Relaxed surfaces of CuSeBeI (P-4m2)

Miller indices refer to the conventional cell with roughly a = 3.9 Å, c = 11.4 Å. A slab's termination, or an adsorbate's site, needn't be the most stable one. Unless it was free, the lattice is the bulk crystal's, which may come from another functional.

A (113) slab (10 Be, 10 Cu, 10 I and 10 Se atoms), relaxed in r2SCAN+rVV10 with the first 14 atoms held:
40
Lattice="5.4143 0 0 2.7072 14.3578 0 0 0 25.8315" pbc="T T F"
Se 1.354 6.157 10.901
Be 5.414 4.38 11.323
I 1.354 2.397 11.605
I 4.061 12.536 11.994
Be 2.707 10.554 12.276
Se 4.061 8.776 12.698
Cu 2.707 6.701 12.916
Cu 5.414 6.701 12.916
Se 4.061 4.626 13.134
Be 2.707 2.848 13.556
I 4.061 0.866 13.837
I 6.768 11.005 14.227
Be 5.414 9.023 14.508
Se 6.768 7.245 14.93
I 1.458 5.525 6.99
Se 4.118 11.588 8.215
Se 3.886 7.618 8.382
Cu 6.397 7.414 8.712
Be 2.73 5.772 9.012
Cu 2.616 9.414 8.981
Cu 5.186 9.564 8.993
I 4.123 3.861 9.344
I 6.761 14.089 9.447
Be 2.684 12.106 9.722
Be 5.37 12.153 9.881
Se 6.762 10.513 10.561
Cu 4.858 7.749 10.672
Cu 4.858 5.653 15.16
Se 1.347 2.889 15.27
Be 5.37 1.249 15.95
Be 2.684 1.296 16.109
I 4.054 13.671 16.385
I 4.123 9.542 16.488
Cu 5.186 3.838 16.839
Be 2.73 7.63 16.82
Cu 2.616 3.988 16.851
Cu 6.397 5.988 17.119
Se 3.886 5.785 17.449
Se 4.118 1.814 17.617
I 6.873 7.877 18.842

A (001) slab (2 Be, 2 Cu, 2 I and 2 Se atoms), relaxed in r2SCAN+rVV10:
8
Lattice="3.8285 0 0 0 3.8285 0 0 0 22.8615" pbc="T T F"
I 0 1.914 7.14
Be 0 0 8.616
Se 1.914 0 9.843
Cu 0 0 11.431
Cu 1.914 1.914 11.431
Se 0 1.914 13.019
Be 0 0 14.246
I 1.914 0 15.722

A (112) slab (10 Be, 10 Cu, 10 I and 10 Se atoms), relaxed in r2SCAN+rVV10 with the first 14 atoms held:
40
Lattice="5.4143 0 0 0 13.0193 0 0 0 26.4694" pbc="T T F"
I 4.061 1.088 11.326
Se 1.354 7.635 11.343
Be 2.707 12.202 11.943
Be 0 5.956 12.064
I 1.354 4.051 12.681
Se 4.061 10.523 12.664
Cu 0 8.516 13.235
Cu 2.707 8.516 13.235
Se 4.061 6.509 13.805
I 1.354 12.981 13.788
Be 0 11.076 14.405
Be 2.707 4.83 14.526
I 4.061 2.925 15.143
Se 1.354 9.397 15.126
Se 4.04 12.837 7.432
I 1.43 6.572 7.64
I 1.11 2.574 8.577
Cu 3.175 11.04 8.707
Cu 2.046 0.226 8.835
Se 4.007 8.809 8.825
Cu 0.09 11.755 8.842
Be 4.95 0.914 9.057
Be 0.079 7.416 9.423
Be 2.717 7.269 9.579
I 4.103 5.282 10.114
Se 1.595 11.194 10.404
Cu 5.228 9.573 10.762
Cu 5.228 7.459 15.707
Se 1.595 5.838 16.066
I 4.103 11.75 16.355
Be 2.717 9.762 16.891
Be 0.079 9.616 17.047
Be 4.95 3.099 17.412
Cu 2.046 3.786 17.634
Cu 0.09 5.277 17.628
Se 4.007 8.223 17.644
Cu 3.175 5.992 17.763
I 1.11 1.438 17.893
I 1.43 10.46 18.829
Se 4.04 4.195 19.037

A (111) slab (10 Be, 10 Cu, 10 I and 10 Se atoms), relaxed in r2SCAN+rVV10 with the first 16 atoms held:
40
Lattice="5.4143 0 0 2.7072 12.1456 0 0 0 27.4753" pbc="T T F"
Se 1.354 0.039 11.453
Be 5.414 7.591 11.791
I 4.061 2.674 12.055
Cu 2.707 10.335 12.418
Cu 5.414 10.335 12.418
I 1.354 5.851 12.781
Be 2.707 0.934 13.046
Se 4.061 8.486 13.384
Se 6.768 11.582 14.092
Be 2.707 6.988 14.43
I 1.354 2.071 14.694
Cu 2.707 9.732 15.057
Cu 5.414 9.732 15.057
I 4.061 5.247 15.42
Be 5.414 0.331 15.685
Se 6.768 7.882 16.023
I 1.95 6.71 6.867
Se 4.196 9.819 7.848
Be 3.466 7.852 8.059
Se 4.119 0.509 8.729
Cu 7.587 10.433 8.778
I 1.274 3.061 9.176
Be 2.442 1.121 9.816
Cu 5.34 10.815 9.757
I 4.201 6.403 10.017
Cu 3.657 9.022 10.173
Be 5.257 1.446 10.324
Se 6.72 9.09 10.826
Se 4.076 11.018 16.575
Be 5.279 6.48 17.126
I 4.175 1.396 17.51
Be 2.483 6.888 17.691
Cu 2.624 9.329 17.727
I 1.333 4.922 18.324
Cu 5.083 9.782 18.366
Se 4.209 7.524 18.686
Cu 3.286 11.532 18.927
Be 5.944 11.911 19.12
Se 6.917 10.122 19.741
I 1.785 0.949 20.527

A (001) slab (4 Be, 4 Cu, 4 I and 4 Se atoms), relaxed in r2SCAN+rVV10 with the first 10 atoms held:
16
Lattice="3.8285 0 0 0 3.8285 0 0 0 34.7016" pbc="T T F"
Cu 0 0 11.431
Cu 1.914 1.914 11.431
Se 0 1.914 13.019
Be 0 0 14.246
I 1.914 0 15.722
I 0 1.914 18.98
Be 0 0 20.456
Se 1.914 0 21.683
Cu 0 0 23.271
Cu 1.914 1.914 23.271
I 0 1.914 7.14
Be 0 0 8.616
Se 1.914 0 9.843
Se 0 1.914 24.859
Be 0 0 26.086
I 1.914 0 27.562
